Relaxed crystal structures

MgMn5O7F (R3m), relaxed in r2SCAN+U:
{"group": "R3m", "cell": {"a": 6.074, "c": 15.031}, "sites": [["Mg", "3a", 0, 0, 0], ["Mn", "3a", 0, 0, 0.2169], ["Mn", "3a", 0, 0, 0.5994], ["Mn", "9b", 0.1616, 0.8384, 0.4307], ["O", "3a", 0, 0, 0.3475], ["O", "9b", 0.1501, 0.8499, 0.7017], ["O", "9b", 0.1832, 0.8168, 0.1679], ["F", "3a", 0, 0, 0.8714]]}

Zn3Mn5O8 (P-4), relaxed in r2SCAN+U:
{"group": "P-4", "cell": {"a": 4.672, "c": 9.313}, "sites": [["Mn", "1a", 0, 0, 0], ["Mn", "1c", 0.5, 0.5, 0], ["Mn", "1d", 0.5, 0.5, 0.5], ["Mn", "2g", 0, 0.5, 0.2545], ["Zn", "1b", 0, 0, 0.5], ["Zn", "2g", 0, 0.5, 0.747], ["O", "4h", 0.2574, 0.2436, 0.1298], ["O", "4h", 0.7645, 0.7489, 0.6231]]}

Zn3Mn5O8 (P1), relaxed in r2SCAN+U:
{"group": "P1", "cell": {"a": 5.751, "b": 6.642, "c": 5.346, "alpha": 89.98, "beta": 90.08, "gamma": 90.05}, "sites": [["Mn", "1a", 0.083, 0.125, 0], ["Mn", "1a", 0.9087, 0.8816, 0.4987], ["Mn", "1a", 0.5829, 0.3698, 0.0004], ["Mn", "1a", 0.4141, 0.6246, 0.4997], ["Mn", "1a", 0.0823, 0.6265, 0.0005], ["Zn", "1a", 0.9154, 0.3743, 0.5013], ["Zn", "1a", 0.5785, 0.877, -0.0012], ["Zn", "1a", 0.4161, 0.1257, 0.4988], ["O", "1a", 0.0886, 0.1344, 0.3859], ["O", "1a", 0.9037, 0.8766, 0.8846], ["O", "1a", 0.5881, 0.3679, 0.3863], ["O", "1a", 0.4221, 0.6302, 0.8828], ["O", "1a", 0.0732, 0.6212, 0.3863], ["O", "1a", 0.9177, 0.3746, 0.8703], ["O", "1a", 0.5722, 0.8828, 0.3691], ["O", "1a", 0.418, 0.1171, 0.8686]]}

Zn3Mn5O8 (R-3m), relaxed in r2SCAN+U:
{"group": "R-3m", "cell": {"a": 6.189, "c": 15.203}, "sites": [["Mn", "3a", 0, 0, 0], ["Mn", "3b", 0, 0, 0.5], ["Mn", "9d", 0.5, 0, 0.5], ["Zn", "9e", 0.5, 0, 0], ["O", "6c", 0, 0, 0.2534], ["O", "18h", 0.498, 0.502, 0.252]]}
